Relaxed structures: Mg2AgZn2Hg

Biaxial strain was applied to Mg2AgZn2Hg in the (001) plane. Positive strain is tensile. Indices refer to the conventional cell of the ordered crystal (C2/m). The atoms and the rest of the lattice relaxed, so that the only stress is the imposed one.

Mg2AgZn2Hg (C2/m), relaxed in PBEsol (our DFT code):
{"group": "C2/m", "cell": {"a": 9.203, "b": 5.168, "c": 5.506, "beta": 124.76}, "sites": [["Ag", "2a", 0, 0, 0], ["Hg", "2c", 0, 0, 0.5], ["Mg", "4i", 0.1208, 0.5, 0.3651], ["Zn", "4e", 0.25, 0.25, 0]]}

Mg2AgZn2Hg (C2/m), relaxed in BEEF-vdW (VASP):
{"group": "C2/m", "cell": {"a": 9.43, "b": 5.281, "c": 5.693, "beta": 124.04}, "sites": [["Ag", "2a", 0, 0, 0], ["Hg", "2c", 0, 0, 0.5], ["Mg", "4i", 0.1181, 0.5, 0.3589], ["Zn", "4e", 0.25, 0.25, 0]]}

Mg2AgZn2Hg (C2/m), relaxed in r2SCAN (our DFT code):
{"group": "C2/m", "cell": {"a": 9.258, "b": 5.195, "c": 5.533, "beta": 124.86}, "sites": [["Ag", "2a", 0, 0, 0], ["Hg", "2c", 0, 0, 0.5], ["Mg", "4i", 0.1205, 0.5, 0.3656], ["Zn", "4e", 0.25, 0.25, 0]]}

Mg2AgZn2Hg (C2/m), relaxed in HISS (our DFT code):
{"group": "C2/m", "cell": {"a": 9.403, "b": 5.271, "c": 5.531, "beta": 125.86}, "sites": [["Ag", "2a", 0, 0, 0], ["Hg", "2c", 0, 0, 0.5], ["Mg", "4i", 0.1228, 0.5, 0.3707], ["Zn", "4e", 0.25, 0.25, 0]]}

Mg2AgZn2Hg (C2/m), relaxed in WC (SIESTA):
{"group": "C2/m", "cell": {"a": 9.193, "b": 5.145, "c": 5.483, "beta": 125.15}, "sites": [["Ag", "2a", 0, 0, 0], ["Hg", "2c", 0, 0, 0.5], ["Mg", "4i", 0.1228, 0.5, 0.3706], ["Zn", "4e", 0.25, 0.25, 0]]}

Mg2AgZn2Hg (C2/m), +0.75% biaxial strain in the (001) plane, relaxed in PBEsol (our DFT code):
{"group": "C2/m", "cell": {"a": 9.272, "b": 5.207, "c": 5.503, "beta": 125.12}, "sites": [["Ag", "2a", 0, 0, 0], ["Hg", "2c", 0, 0, 0.5], ["Mg", "4i", 0.1212, 0.5, 0.3667], ["Zn", "4e", 0.25, 0.25, 0]]}

Mg2AgZn2Hg (C2/m), +0.75% biaxial strain in the (001) plane, relaxed in BEEF-vdW (VASP):
{"group": "C2/m", "cell": {"a": 9.501, "b": 5.322, "c": 5.685, "beta": 124.42}, "sites": [["Ag", "2a", 0, 0, 0], ["Hg", "2c", 0, 0, 0.5], ["Mg", "4i", 0.1187, 0.5, 0.3609], ["Zn", "4e", 0.25, 0.25, 0]]}

Mg2AgZn2Hg (C2/m), +0.75% biaxial strain in the (001) plane, relaxed in r2SCAN (our DFT code):
{"group": "C2/m", "cell": {"a": 9.326, "b": 5.234, "c": 5.53, "beta": 125.21}, "sites": [["Ag", "2a", 0, 0, 0], ["Hg", "2c", 0, 0, 0.5], ["Mg", "4i", 0.1208, 0.5, 0.3671], ["Zn", "4e", 0.25, 0.25, 0]]}

Mg2AgZn2Hg (C2/m), +0.75% biaxial strain in the (001) plane, relaxed in HSE06 (our DFT code):
{"group": "C2/m", "cell": {"a": 9.44, "b": 5.315, "c": 5.544, "beta": 125.69}, "sites": [["Ag", "2a", 0, 0, 0], ["Hg", "2c", 0, 0, 0.5], ["Mg", "4i", 0.123, 0.5, 0.8752], ["Zn", "4f", 0.25, 0.25, 0.5]]}

Mg2AgZn2Hg (C2/m), +1.5% biaxial strain in the (001) plane, relaxed in PBEsol (our DFT code):
{"group": "C2/m", "cell": {"a": 9.341, "b": 5.245, "c": 5.499, "beta": 125.45}, "sites": [["Ag", "2a", 0, 0, 0], ["Hg", "2c", 0, 0, 0.5], ["Mg", "4i", 0.1216, 0.5, 0.3682], ["Zn", "4e", 0.25, 0.25, 0]]}

Mg2AgZn2Hg (C2/m), +1.5% biaxial strain in the (001) plane, relaxed in BEEF-vdW (VASP):
{"group": "C2/m", "cell": {"a": 9.572, "b": 5.361, "c": 5.678, "beta": 124.8}, "sites": [["Ag", "2a", 0, 0, 0], ["Hg", "2c", 0, 0, 0.5], ["Mg", "4i", 0.1193, 0.5, 0.3629], ["Zn", "4e", 0.25, 0.25, 0]]}

Mg2AgZn2Hg (C2/m), +1.5% biaxial strain in the (001) plane, relaxed in r2SCAN (our DFT code):
{"group": "C2/m", "cell": {"a": 9.396, "b": 5.273, "c": 5.529, "beta": 125.59}, "sites": [["Ag", "2a", 0, 0, 0], ["Hg", "2c", 0, 0, 0.5], ["Mg", "4i", 0.1211, 0.5, 0.3686], ["Zn", "4e", 0.25, 0.25, 0]]}

Mg2AgZn2Hg (C2/m), +1.5% biaxial strain in the (001) plane, relaxed in HSE06 (our DFT code):
{"group": "C2/m", "cell": {"a": 9.409, "b": 5.355, "c": 5.551, "beta": 125.23}, "sites": [["Ag", "2a", 0, 0, 0], ["Hg", "2c", 0, 0, 0.5], ["Mg", "4i", 0.1232, 0.5, 0.8747], ["Zn", "4f", 0.25, 0.25, 0.5]]}

Mg2AgZn2Hg (C2/m), +2.25% biaxial strain in the (001) plane, relaxed in PBEsol (our DFT code):
{"group": "C2/m", "cell": {"a": 9.391, "b": 5.284, "c": 5.496, "beta": 125.7}, "sites": [["Ag", "2a", 0, 0, 0], ["Hg", "2c", 0, 0, 0.5], ["Mg", "4i", 0.122, 0.5, 0.8743], ["Zn", "4f", 0.25, 0.25, 0.5]]}

Mg2AgZn2Hg (C2/m), +2.25% biaxial strain in the (001) plane, relaxed in BEEF-vdW (VASP):
{"group": "C2/m", "cell": {"a": 9.642, "b": 5.401, "c": 5.674, "beta": 125.15}, "sites": [["Ag", "2a", 0, 0, 0], ["Hg", "2c", 0, 0, 0.5], ["Mg", "4i", 0.1199, 0.5, 0.365], ["Zn", "4e", 0.25, 0.25, 0]]}

Mg2AgZn2Hg (C2/m), +2.25% biaxial strain in the (001) plane, relaxed in r2SCAN (our DFT code):
{"group": "C2/m", "cell": {"a": 9.42, "b": 5.312, "c": 5.527, "beta": 125.64}, "sites": [["Ag", "2a", 0, 0, 0], ["Hg", "2c", 0, 0, 0.5], ["Mg", "4i", 0.1215, 0.5, 0.873], ["Zn", "4f", 0.25, 0.25, 0.5]]}

Mg2AgZn2Hg (C2/m), +2.25% biaxial strain in the (001) plane, relaxed in HSE06 (our DFT code):
{"group": "C2/m", "cell": {"a": 9.38, "b": 5.394, "c": 5.558, "beta": 124.77}, "sites": [["Ag", "2a", 0, 0, 0], ["Hg", "2c", 0, 0, 0.5], ["Mg", "4i", 0.1234, 0.5, 0.8744], ["Zn", "4f", 0.25, 0.25, 0.5]]}

Mg2AgZn2Hg (C2/m), +2.25% biaxial strain in the (001) plane, relaxed in HISS (our DFT code):
{"group": "C2/m", "cell": {"a": 9.353, "b": 5.389, "c": 5.548, "beta": 124.68}, "sites": [["Ag", "2a", 0, 0, 0], ["Hg", "2c", 0, 0, 0.5], ["Mg", "4i", 0.1232, 0.5, 0.8734], ["Zn", "4f", 0.25, 0.25, 0.5]]}

Mg2AgZn2Hg (C2/m), +2.25% biaxial strain in the (001) plane, relaxed in WC (SIESTA):
{"group": "C2/m", "cell": {"a": 9.3, "b": 5.262, "c": 5.476, "beta": 125.42}, "sites": [["Ag", "2a", 0, 0, 0], ["Hg", "2c", 0, 0, 0.5], ["Mg", "4i", 0.1232, 0.5, 0.8734], ["Zn", "4f", 0.25, 0.25, 0.5]]}

Mg2AgZn2Hg (C2/m), +2.25% biaxial strain in the (001) plane, other dimensions held, relaxed in PBEsol (our DFT code):
{"group": "C2/m", "cell": {"a": 9.41, "b": 5.284, "c": 5.548, "beta": 125.37}, "sites": [["Ag", "2a", 0, 0, 0], ["Hg", "2c", 0, 0, 0.5], ["Mg", "4i", 0.1212, 0.5, 0.3674], ["Zn", "4e", 0.25, 0.25, 0]]}

Mg2AgZn2Hg (C2/m), +2.25% biaxial strain in the (001) plane, other dimensions held, relaxed in BEEF-vdW (VASP):
{"group": "C2/m", "cell": {"a": 9.643, "b": 5.401, "c": 5.732, "beta": 124.65}, "sites": [["Ag", "2a", 0, 0, 0], ["Hg", "2c", 0, 0, 0.5], ["Mg", "4i", 0.1185, 0.5, 0.3612], ["Zn", "4e", 0.25, 0.25, 0]]}

Mg2AgZn2Hg (C2/m), +2.25% biaxial strain in the (001) plane, other dimensions held, relaxed in r2SCAN (our DFT code):
{"group": "C2/m", "cell": {"a": 9.465, "b": 5.312, "c": 5.575, "beta": 125.49}, "sites": [["Ag", "2a", 0, 0, 0], ["Hg", "2c", 0, 0, 0.5], ["Mg", "4i", 0.1207, 0.5, 0.3679], ["Zn", "4e", 0.25, 0.25, 0]]}

Mg2AgZn2Hg (C2/m), +2.25% biaxial strain in the (001) plane, other dimensions held, relaxed in HSE06 (our DFT code):
{"group": "C2/m", "cell": {"a": 9.495, "b": 5.394, "c": 5.583, "beta": 125.19}, "sites": [["Ag", "2a", 0, 0, 0], ["Hg", "2c", 0, 0, 0.5], ["Mg", "4i", 0.1231, 0.5, 0.8747], ["Zn", "4f", 0.25, 0.25, 0.5]]}
